Relaxed point defects in As4InSc3O16 (P-4m2)

Each is one defect in a periodic cell, named by the atoms that it adds and removes. Nearby atoms may have rearranged, and its site needn't be the most stable one. Unless it was free, the lattice is the bulk crystal's, which may come from another functional.

One O vacancy (As16In4O63Sc12), relaxed in r2SCAN:
95
Lattice="6.754 6.754 -6.1392 13.5081 0 -12.2784 -13.5081 -13.5081 0" pbc="T T T"
O 10.139 -2.135 -16.472
O 16.88 4.64 -16.471
O 6.77 -4.623 -15.743
O 13.51 2.134 -15.725
As 3.381 -10.123 -15.347
In 6.635 -6.754 -15.346
O 4.541 -6.754 -14.953
O 11.401 0 -14.947
O 8.881 -3.414 -14.219
O 15.634 3.382 -14.216
As 3.303 -6.754 -13.803
Sc 6.761 -3.373 -13.813
As 10.156 0 -13.802
Sc 13.512 3.38 -13.805
O 6.764 -5.496 -13.421
O 6.787 -1.277 -13.385
O 13.468 5.48 -13.38
O 13.588 1.27 -13.325
O 3.36 -8.014 -12.686
O 3.36 -5.494 -12.686
O 10.139 -1.268 -12.695
O 10.139 1.268 -12.695
Sc 3.371 -10.123 -12.283
As 6.752 -6.754 -12.289
As 6.806 0 -12.293
O 1.265 -10.11 -11.866
O 5.49 -3.384 -11.86
O 8.007 -3.403 -11.865
O 12.256 3.365 -11.863
O 1.284 -6.754 -11.2
O 5.477 -6.754 -11.198
O 8.045 0 -11.172
O 12.254 0 -11.168
O -1.242 -6.754 -11.136
Sc 10.107 0 -10.755
As 0.007 -10.132 -10.749
Sc 3.381 -6.754 -10.74
As 6.752 -3.386 -10.742
O 3.385 -4.619 -10.333
O 3.327 -2.097 -10.333
O 10.126 2.114 -10.332
O 10.143 4.631 -10.324
O 0.014 -8.903 -9.595
O 0.014 -4.606 -9.595
O 6.749 -2.139 -9.607
O 6.749 2.139 -9.607
As -3.373 -10.139 -9.208
In 0.026 -6.754 -9.218
As 3.383 -3.359 -9.208
In 6.628 0 -9.18
O 4.443 0 -8.864
O -2.108 -6.754 -8.814
O 2.169 -6.754 -8.825
O 8.815 0 -8.796
O -2.115 -10.144 -8.079
O 4.646 -3.375 -8.092
O 2.127 -3.34 -8.08
O 8.88 3.372 -8.077
As -3.364 -6.754 -7.703
Sc 0.007 -3.381 -7.674
As 3.087 0 -7.727
Sc 6.758 3.374 -7.666
O 0.01 -1.258 -7.282
O 0.033 -5.477 -7.246
O 6.714 1.274 -7.241
O 6.834 5.484 -7.186
O -3.37 -8.008 -6.567
O -3.37 -5.5 -6.567
O 3.439 -1.245 -6.534
O 3.439 1.245 -6.534
Sc -3.383 -10.139 -6.144
As -6.69 -6.754 -6.082
Sc 3.383 -3.307 -6.14
As 6.741 0 -6.14
Sc 3.383 3.307 -6.14
O -5.489 -10.152 -5.727
O -1.264 -3.37 -5.721
O 1.253 -3.351 -5.726
O 5.502 3.389 -5.724
O -1.239 -6.754 -5.067
O 1.269 0 -5.056
O -5.451 -6.754 -4.898
Sc -3.275 -6.754 -4.694
Sc 3.409 0 -4.69
As -6.747 -10.13 -4.61
As -0.002 -3.368 -4.603
O -3.427 -4.657 -4.194
O 3.389 2.123 -4.185
O -6.738 -8.885 -3.464
O 0.002 -2.134 -3.447
As -3.371 -3.395 -3.069
In 0.026 0 -3.051
O 2.153 0 -2.701
O -2.109 -3.379 -1.953
O -8.869 -10.118 -1.939
